Relaxed structures from a DFT study of one CO2 molecule in borophosphosilicate glass with three B and two P to 14 Si (modelled as Si28B6P4O75)

They can include metastable forms, forms that only their symmetry keeps from distorting, and reference structures, such as a clean host or a free molecule. Many lattices were held, and may come from another functional. Learned potentials proposed many of the starting structures, and made any amorphous part.

A cell of the film with one added CO2 (6 B, 1 C, 77 O, 4 P and 28 Si atoms), relaxed in r2SCAN+rVV10:
116
Lattice="11.787 -0.1262 0.1582 -0.1263 11.8653 0.0899 0.1592 0.0905 11.5547" pbc="T T T"
Si 3.95 11.684 0.231
O 10.285 5.784 0.311
Si 10.96 9.631 0.262
Si 5.187 2.673 0.543
O 9.734 10.64 0.493
O 4.938 1.1 0.603
O 8.392 0.907 0.825
O 1.636 3.365 0.859
C 11.225 5.742 1.006
O 8.506 3.263 1.181
Si 5.64 7.266 1.337
O 0.383 5.823 1.53
O 3.817 10.674 1.478
B 8.64 1.964 1.643
O 4.605 8.449 1.625
O 11.268 8.815 1.612
O 0.046 0.242 1.865
O 5.023 5.852 1.878
O 5.413 3.396 2.004
O 7.067 7.604 1.986
B 4.156 9.592 2.223
P 2.231 3.149 2.302
O 2.957 1.907 2.489
O 3.159 4.443 2.496
P 4.741 4.601 2.762
B 8.124 7.367 2.801
O 8.942 1.793 2.944
B 11.479 8.847 2.94
O 8.561 6.099 3.011
O 1.039 3.391 3.256
O 0.062 7.83 3.393
O 8.768 8.425 3.418
P 11.667 11.531 3.497
O 4.003 9.643 3.591
O 8.359 11.052 3.572
O 10.438 4.378 3.666
O 11.365 9.998 3.718
Si 9.091 0.593 4.008
O 1.197 11.867 4.135
O 5.101 4.704 4.16
O 6.49 9.254 4.201
O 10.692 0.354 4.298
Si 0.065 4.233 4.253
Si 9.319 5.404 4.259
Si 8.055 9.617 4.258
O 0.751 5.643 4.683
Si 5.038 9.534 4.829
Si 11.71 6.924 4.953
O 10.153 6.491 5.149
O 8.24 4.651 5.172
O 8.366 1.063 5.339
Si 1.759 0.044 5.621
O 3.244 0.658 5.733
O 11.514 3.201 5.704
O 5.131 10.895 5.668
O 8.546 9.727 5.797
O 4.651 8.367 5.87
O 0.418 8.004 5.972
O 5.82 1.478 6.131
Si 4.704 0.331 6.347
O 1.523 10.417 6.311
O 0.724 1.021 6.354
Si 7.39 1.456 6.558
Si 7.782 4.455 6.707
Si 0.427 2.547 6.77
O 6.292 5.04 6.907
Si 1.186 8.99 6.99
B 8.517 9.095 7.015
O 7.815 2.899 7.096
O 1.826 3.297 7.069
O 8.521 7.739 7.089
Si 4.152 8.199 7.4
O 2.55 8.264 7.419
O 7.599 0.344 7.705
O 8.805 5.231 7.678
O 4.563 0.057 7.935
O 4.617 6.78 7.952
O 4.043 4.22 8.059
Si 5.232 5.306 8.077
O 8.493 9.809 8.175
O 10.219 -0.002 8.293
O 11.309 2.368 8.27
Si 2.465 4.052 8.319
Si 8.957 6.709 8.276
O 0.239 9.149 8.291
O 4.749 9.345 8.389
O 1.742 5.506 8.549
Si 8.564 11.361 8.619
O 10.486 6.912 8.722
Si 4.188 10.706 9.065
O 0.881 0.56 9.221
Si 11.17 1.008 9.152
O 2.584 10.559 9.297
O 5.969 5.23 9.519
O 7.979 6.947 9.549
Si 11.479 7.909 9.5
O 2.216 3.216 9.71
B 1.679 6.098 9.787
O 0.932 7.209 10
O 8.918 3.504 10.161
O 8.226 11.512 10.196
Si 1.633 11.467 10.26
Si 6.89 6.179 10.437
O 4.845 11.041 10.513
O 10.495 1.125 10.617
O 10.678 8.653 10.681
O 2.363 5.529 10.854
Si 2.643 3.941 11.093
O 0.69 10.523 11.139
O 2.777 0.4 11.163
Si 9.356 0.163 11.27
O 6.722 2.921 11.252
P 8.069 3.723 11.317
O 5.997 7.21 11.296
O 4.192 3.62 11.377
O 7.608 5.205 11.556

A cell of the film with one added CO2 (6 B, 1 C, 77 O, 4 P and 28 Si atoms), relaxed in r2SCAN+rVV10:
116
Lattice="11.787 -0.1262 0.1582 -0.1263 11.8653 0.0899 0.1592 0.0905 11.5547" pbc="T T T"
Si 10.931 9.629 0.238
Si 3.94 11.696 0.238
Si 5.186 2.689 0.5
O 9.701 10.634 0.48
O 4.941 1.119 0.568
O 8.343 0.904 0.801
O 1.63 3.448 0.919
O 8.474 3.253 1.188
Si 5.614 7.277 1.316
O 3.833 10.694 1.49
B 8.62 1.948 1.629
O 4.587 8.459 1.631
O 11.256 8.822 1.583
O 4.962 5.823 1.718
O 0.034 0.19 1.866
O 5.432 3.383 1.974
O 7.015 7.57 2.034
B 4.183 9.616 2.238
P 2.242 3.135 2.333
O 2.938 1.869 2.455
O 3.203 4.393 2.6
P 4.795 4.619 2.692
B 8.107 7.337 2.801
O 8.966 1.757 2.916
B 11.473 8.806 2.904
O 8.552 6.07 2.993
O 1.059 3.367 3.301
O 0.034 7.758 3.32
O 8.774 8.399 3.388
P 11.664 11.48 3.499
O 4.085 9.702 3.607
O 8.342 11.026 3.556
O 10.418 4.337 3.676
O 11.394 9.939 3.72
O 3.135 6.97 3.904
Si 9.089 0.563 3.989
O 5.276 4.834 4.042
O 1.189 11.847 4.138
Si 9.302 5.383 4.247
O 10.682 0.294 4.3
Si 0.037 4.191 4.267
O 6.534 9.199 4.281
Si 8.092 9.588 4.257
O 0.707 5.616 4.666
C 3.219 6.315 4.869
Si 11.686 6.91 4.913
Si 5.079 9.535 4.867
O 10.134 6.482 5.131
O 8.214 4.66 5.173
O 8.358 1.06 5.309
Si 1.772 0.029 5.617
O 3.265 0.63 5.701
O 11.513 3.172 5.727
O 5.186 10.891 5.714
O 3.264 5.686 5.85
O 8.646 9.716 5.775
O 0.457 7.989 5.908
O 4.655 8.377 5.91
O 5.82 1.492 6.118
Si 4.717 0.335 6.347
O 1.542 10.4 6.304
O 0.762 1.016 6.372
Si 7.393 1.457 6.536
Si 7.753 4.456 6.707
Si 0.441 2.536 6.796
O 6.252 5.017 6.926
Si 1.192 8.968 6.965
B 8.564 9.093 6.996
O 7.818 2.897 7.082
O 1.826 3.304 7.116
O 8.558 7.738 7.075
O 2.551 8.25 7.43
Si 4.158 8.209 7.445
O 7.604 0.342 7.679
O 8.774 5.231 7.68
O 4.554 0.092 7.94
O 4.666 6.82 8.037
Si 5.228 5.318 8.126
O 4.032 4.242 8.177
O 0.215 9.129 8.242
O 8.496 9.809 8.151
O 10.218 -0.005 8.298
O 11.295 2.366 8.275
Si 8.969 6.706 8.267
Si 2.443 4.08 8.367
O 4.737 9.381 8.404
O 1.717 5.531 8.591
Si 8.56 11.358 8.602
O 10.502 6.878 8.719
Si 4.173 10.741 9.068
O 0.871 0.591 9.241
Si 11.154 1.014 9.164
O 2.568 10.59 9.291
O 6.013 5.24 9.544
O 8.008 6.976 9.545
Si 11.47 7.912 9.486
O 2.161 3.252 9.761
B 1.659 6.134 9.825
O 0.925 7.255 10.018
O 8.951 3.533 10.181
O 8.201 11.506 10.174
Si 1.616 11.482 10.267
Si 6.924 6.214 10.442
O 4.828 11.061 10.516
O 10.463 1.125 10.621
O 10.642 8.66 10.647
O 2.343 5.576 10.899
Si 2.616 3.987 11.128
O 0.658 10.523 11.11
O 2.756 0.398 11.186
O 6.714 2.973 11.206
Si 9.32 0.155 11.258
P 8.076 3.747 11.318
O 6.041 7.271 11.28
O 4.166 3.641 11.387
O 7.654 5.242 11.565

A cell of the film with one added CO2 (6 B, 1 C, 77 O, 4 P and 28 Si atoms), relaxed in r2SCAN+rVV10:
116
Lattice="11.787 -0.1262 0.1582 -0.1263 11.8653 0.0899 0.1592 0.0905 11.5547" pbc="T T T"
Si 10.934 9.594 0.235
Si 3.968 11.673 0.226
O 4.966 1.11 0.526
Si 5.199 2.682 0.48
O 9.706 10.599 0.495
O 8.325 0.87 0.773
O 1.653 3.512 0.972
O 8.476 3.219 1.172
Si 5.645 7.284 1.238
O 4.923 5.833 1.537
O 3.889 10.712 1.517
B 8.617 1.909 1.603
O 4.623 8.466 1.564
O 11.267 8.778 1.575
O 0.071 0.146 1.848
O 5.461 3.409 1.939
O 7.025 7.495 2.014
B 4.203 9.594 2.217
O 3.021 1.903 2.409
P 2.306 3.163 2.358
O 3.26 4.436 2.628
P 4.852 4.693 2.598
B 8.12 7.274 2.781
O 8.975 1.707 2.886
B 11.512 8.766 2.892
O 8.592 6.014 2.959
O 0.094 7.723 3.307
O 1.138 3.339 3.353
O 8.771 8.342 3.375
O 8.357 10.973 3.522
P 11.693 11.443 3.483
O 4.05 9.589 3.585
O 10.462 4.288 3.666
O 11.439 9.9 3.706
O 5.442 5.045 3.875
Si 9.103 0.51 3.957
O 1.206 11.832 4.133
Si 9.335 5.335 4.223
O 6.52 9.165 4.22
Si 8.081 9.539 4.224
O 10.696 0.249 4.271
Si 0.078 4.167 4.276
O 0.759 5.588 4.664
Si 5.069 9.469 4.836
Si 11.725 6.872 4.901
O 10.171 6.436 5.096
O 3.704 3.308 5.17
O 8.234 4.628 5.153
O 8.377 1.001 5.282
C 3.585 4.438 5.439
O 3.281 0.559 5.713
O 11.53 3.16 5.74
O 3.397 5.55 5.747
O 8.616 9.672 5.749
O 5.188 10.832 5.672
Si 1.653 11.864 5.708
O 0.431 7.97 5.906
O 4.656 8.317 5.88
O 5.85 1.421 6.11
Si 4.74 0.268 6.335
O 1.517 10.372 6.298
O 0.788 1.008 6.371
Si 7.424 1.397 6.517
Si 7.771 4.404 6.685
Si 0.433 2.513 6.814
O 6.251 4.927 6.927
O 7.849 2.844 7.047
O 8.624 7.686 7.037
Si 1.185 8.936 6.956
B 8.581 9.041 6.966
O 1.785 3.312 7.191
Si 4.148 8.15 7.407
O 2.544 8.21 7.41
O 7.65 0.295 7.668
O 8.794 5.182 7.654
O 4.596 0.022 7.93
O 4.661 6.763 8.004
Si 5.239 5.275 8.133
O 8.512 9.747 8.128
O 4.024 4.207 8.206
Si 9.021 6.656 8.233
O 0.218 9.103 8.242
O 11.265 2.31 8.273
Si 2.428 4.078 8.431
O 4.727 9.312 8.388
O 10.127 11.776 8.397
O 1.742 5.549 8.627
Si 8.587 11.29 8.593
O 10.547 6.823 8.714
Si 4.185 10.678 9.059
Si 11.162 0.96 9.167
O 0.891 0.573 9.25
O 2.577 10.556 9.282
O 6.035 5.228 9.541
O 8.057 6.938 9.503
Si 11.479 7.89 9.487
O 2.128 3.27 9.824
B 1.688 6.159 9.858
O 0.943 7.269 10.05
O 8.972 3.522 10.17
O 8.214 11.434 10.163
Si 1.63 11.445 10.265
Si 6.971 6.205 10.413
O 4.837 11.003 10.512
O 10.459 1.076 10.617
O 10.631 8.633 10.638
O 2.387 5.609 10.925
O 0.658 10.488 11.095
O 2.773 0.351 11.189
O 6.722 2.97 11.176
Si 2.628 4.017 11.168
O 6.119 7.316 11.211
Si 9.316 0.105 11.251
P 8.09 3.732 11.303
O 4.174 3.633 11.377
O 7.678 5.233 11.55

A cell of the film with one added CO2 (6 B, 1 C, 77 O, 4 P and 28 Si atoms), relaxed in r2SCAN+rVV10:
116
Lattice="11.787 -0.1262 0.1582 -0.1263 11.8653 0.0899 0.1592 0.0905 11.5547" pbc="T T T"
Si 10.924 9.675 0.312
Si 3.938 11.769 0.304
O 4.937 1.219 0.547
Si 5.108 2.803 0.516
O 9.711 10.694 0.583
O 8.319 0.976 0.768
O 1.524 3.679 0.905
O 8.366 3.309 1.26
Si 5.566 7.417 1.275
O 4.748 6.008 1.539
B 8.564 1.988 1.644
O 4.611 8.652 1.616
O 11.261 8.849 1.645
O 3.816 10.876 1.64
O 0.081 0.226 1.91
O 5.327 3.605 1.951
O 6.947 7.543 2.067
O 2.911 2.039 2.242
P 2.182 3.296 2.279
B 4.178 9.753 2.304
O 3.102 4.566 2.616
P 4.679 4.883 2.62
B 8.046 7.32 2.826
O 8.945 1.753 2.916
O 8.503 6.058 3.021
B 11.512 8.838 2.962
O 1.037 3.389 3.305
O 0.081 7.79 3.377
O 8.724 8.385 3.397
O 5.555 1.104 3.45
P 11.694 11.524 3.543
O 8.354 11.012 3.558
O 10.413 4.361 3.686
O 4.049 9.73 3.675
O 11.457 9.976 3.771
O 5.238 5.27 3.898
Si 9.075 0.56 3.991
C 4.905 1.933 3.963
O 1.34 0.058 4.104
O 10.676 0.317 4.318
Si 0.027 4.214 4.288
Si 9.283 5.388 4.265
O 6.505 9.217 4.306
Si 8.068 9.585 4.268
O 4.281 2.755 4.506
O 0.719 5.623 4.711
Si 5.062 9.546 4.92
Si 11.688 6.911 4.952
O 10.127 6.491 5.128
O 8.216 4.647 5.21
O 8.315 1.038 5.305
Si 1.774 0.035 5.685
O 11.478 3.167 5.726
O 8.636 9.711 5.783
O 5.23 10.86 5.829
O 3.294 0.545 5.86
O 4.574 8.392 5.924
O 0.387 7.988 5.979
O 5.837 1.443 6.325
O 1.472 10.4 6.317
O 0.78 1.047 6.421
Si 4.749 0.26 6.52
Si 7.44 1.416 6.603
Si 0.417 2.565 6.809
Si 7.789 4.42 6.753
O 6.274 4.93 7.001
Si 1.13 8.984 7.006
B 8.583 9.068 6.993
O 7.897 2.859 7.115
O 1.778 3.384 7.102
O 8.541 7.712 7.054
Si 4.092 8.188 7.453
O 2.49 8.275 7.483
O 7.698 0.291 7.717
O 8.806 5.22 7.71
O 4.574 6.748 7.918
Si 5.203 5.295 8.141
O 3.994 4.228 8.172
O 8.588 9.76 8.168
O 4.472 11.869 8.19
O 10.295 -0.041 8.335
O 11.287 2.373 8.298
Si 8.958 6.711 8.273
O 0.151 9.201 8.274
Si 2.395 4.145 8.36
O 1.712 5.625 8.544
O 4.697 9.281 8.502
Si 8.647 11.303 8.639
O 10.47 6.931 8.763
Si 11.19 1.019 9.191
Si 4.17 10.643 9.203
O 0.914 0.616 9.27
O 2.558 10.542 9.388
O 7.973 6.993 9.523
Si 11.422 7.984 9.522
O 5.925 5.331 9.593
O 2.053 3.357 9.761
B 1.66 6.239 9.776
O 0.906 7.335 10.004
O 8.266 11.454 10.204
O 8.921 3.616 10.269
Si 1.623 11.498 10.319
Si 6.881 6.297 10.457
O 10.482 1.139 10.64
O 10.619 8.719 10.71
O 4.808 10.986 10.658
O 2.378 5.7 10.833
Si 2.55 4.109 11.104
O 2.765 0.441 11.209
O 6.642 3.09 11.228
O 6.061 7.438 11.25
O 0.641 10.577 11.175
Si 9.336 0.182 11.292
O 4.077 3.697 11.359
P 8.012 3.834 11.38
O 7.594 5.338 11.606
